Relaxed surfaces of HgSnNa2 (P63/mmc)

Miller indices refer to the conventional cell with roughly a = 5.0 Å, c = 10.0 Å. A slab's termination, or an adsorbate's site, needn't be the most stable one. Unless it was free, the lattice is the bulk crystal's, which may come from another functional.

A (0001) slab (4 Hg, 8 Na and 4 Sn atoms), relaxed in r2SCAN+rVV10:
16
Lattice="4.9612 0 0 -2.4806 4.2965 0 0 0 33.094" pbc="T T F"
Na 0 2.864 7.452
Sn 2.481 1.432 9.041
Hg 0 0 9.082
Na 0 2.864 10.738
Na 2.481 1.432 12.401
Hg 0 0 14.063
Sn 0 2.864 14.055
Na 2.481 1.432 15.714
Na 0 2.864 17.38
Hg 0 0 19.031
Sn 2.481 1.432 19.039
Na 0 2.864 20.693
Na 2.481 1.432 22.356
Hg 0 0 24.012
Sn 0 2.864 24.053
Na 2.481 1.432 25.642

A (11-20) slab (10 Hg, 20 Na and 10 Sn atoms), relaxed in r2SCAN+rVV10:
40
Lattice="8.593 0 0 0 9.9714 0 0 0 24.7423" pbc="T T F"
Na 5.871 0.699 7.183
Sn 3.08 2.493 7.185
Na 5.871 4.286 7.183
Na 2.722 5.685 7.183
Sn 5.513 7.479 7.185
Na 2.722 9.272 7.183
Hg 0.352 2.493 7.654
Hg 8.241 7.479 7.654
Hg 4.175 2.493 9.783
Sn 7.096 2.493 9.84
Sn 1.497 7.479 9.84
Hg 4.418 7.479 9.783
Na 1.51 0.784 9.934
Na 1.51 4.202 9.934
Na 7.083 5.769 9.934
Na 7.083 9.188 9.934
Na 5.701 0.853 12.371
Hg 0.031 2.493 12.371
Sn 2.921 2.493 12.371
Na 5.701 4.133 12.371
Na 2.892 5.838 12.371
Sn 5.672 7.479 12.371
Hg 8.562 7.479 12.371
Na 2.892 9.119 12.371
Na 1.51 0.784 14.808
Na 1.51 4.202 14.808
Na 7.083 5.769 14.808
Na 7.083 9.188 14.808
Sn 7.096 2.493 14.903
Sn 1.497 7.479 14.903
Hg 4.175 2.493 14.959
Hg 4.418 7.479 14.959
Hg 0.352 2.493 17.088
Hg 8.241 7.479 17.088
Na 5.871 0.699 17.56
Sn 3.08 2.493 17.558
Na 5.871 4.286 17.56
Na 2.722 5.685 17.56
Sn 5.513 7.479 17.558
Na 2.722 9.272 17.56

A (10-11) slab (6 Hg, 12 Na and 6 Sn atoms), relaxed in r2SCAN+rVV10:
24
Lattice="4.9612 0 0 2.4806 10.8576 0 0 0 26.0025" pbc="T T F"
Na 4.961 2.863 7.386
Na 2.481 7.636 7.836
Hg 2.481 1.036 8.427
Sn 4.961 5.739 8.682
Sn 2.481 10.815 9.188
Hg 2.481 5.179 10.015
Na 4.961 8.738 9.984
Na 4.961 3.077 10.623
Na 2.481 0.996 11.441
Na 4.961 6.102 11.98
Hg 2.481 9.917 12.01
Sn 2.481 4.035 12.716
Sn 4.961 9.179 13.287
Hg 4.961 3.297 13.992
Na 2.481 7.112 14.023
Na 2.481 1.361 14.562
Na 2.481 10.138 15.379
Na 2.481 4.476 16.019
Hg 4.961 8.036 15.987
Sn 4.961 2.399 16.815
Sn 2.481 7.476 17.321
Hg 2.481 1.32 17.575
Na 4.961 5.578 18.166
Na 2.481 10.352 18.616

A (21-30) slab (14 Hg, 28 Na and 14 Sn atoms), relaxed in r2SCAN+rVV10 with the first 22 atoms held:
56
Lattice="9.9714 0 0 0 13.126 0 0 0 26.1874" pbc="T T F"
Sn 2.493 6.563 11.199
Na 5.82 6.563 11.199
Na 9.137 6.563 11.199
Na 0.834 3.75 11.74
Na 4.151 3.75 11.74
Sn 7.479 3.75 11.74
Hg 2.493 0.938 12.282
Hg 7.479 0.938 12.282
Sn 2.493 11.251 12.823
Na 5.82 11.251 12.823
Na 9.137 11.251 12.823
Na 0.834 8.438 13.364
Na 4.151 8.438 13.364
Sn 7.479 8.438 13.364
Hg 2.493 5.625 13.906
Hg 7.479 5.625 13.906
Sn 2.493 2.813 14.447
Na 5.82 2.813 14.447
Na 9.137 2.813 14.447
Na 0.834 0 14.988
Na 4.151 0 14.988
Sn 7.479 0 14.988
Sn 2.493 9.83 7.82
Hg 2.493 12.572 7.891
Na 5.651 10.254 7.991
Na 9.306 10.254 7.991
Na 0.677 7.114 8.195
Na 4.309 7.114 8.195
Sn 7.479 7.6 8.308
Hg 2.493 4.581 9.162
Hg 7.479 4.99 9.171
Na 5.742 1.951 9.334
Na 9.215 1.951 9.334
Sn 2.493 1.81 9.493
Sn 7.479 12.208 10.073
Na 0.732 12.165 10.285
Na 4.254 12.165 10.285
Hg 7.479 9.31 10.631
Hg 2.493 9.417 10.588
Hg 7.479 10.272 15.6
Hg 2.493 10.379 15.556
Na 5.717 7.524 15.902
Na 9.24 7.524 15.902
Sn 2.493 7.481 16.115
Sn 7.479 4.753 16.694
Na 0.756 4.612 16.854
Na 4.23 4.612 16.854
Hg 2.493 1.573 17.017
Hg 7.479 1.982 17.025
Sn 2.493 12.089 17.879
Na 5.663 12.575 17.993
Na 9.294 12.575 17.993
Na 0.665 9.435 18.197
Na 4.32 9.435 18.197
Hg 7.479 7.117 18.297
Sn 7.479 9.859 18.367
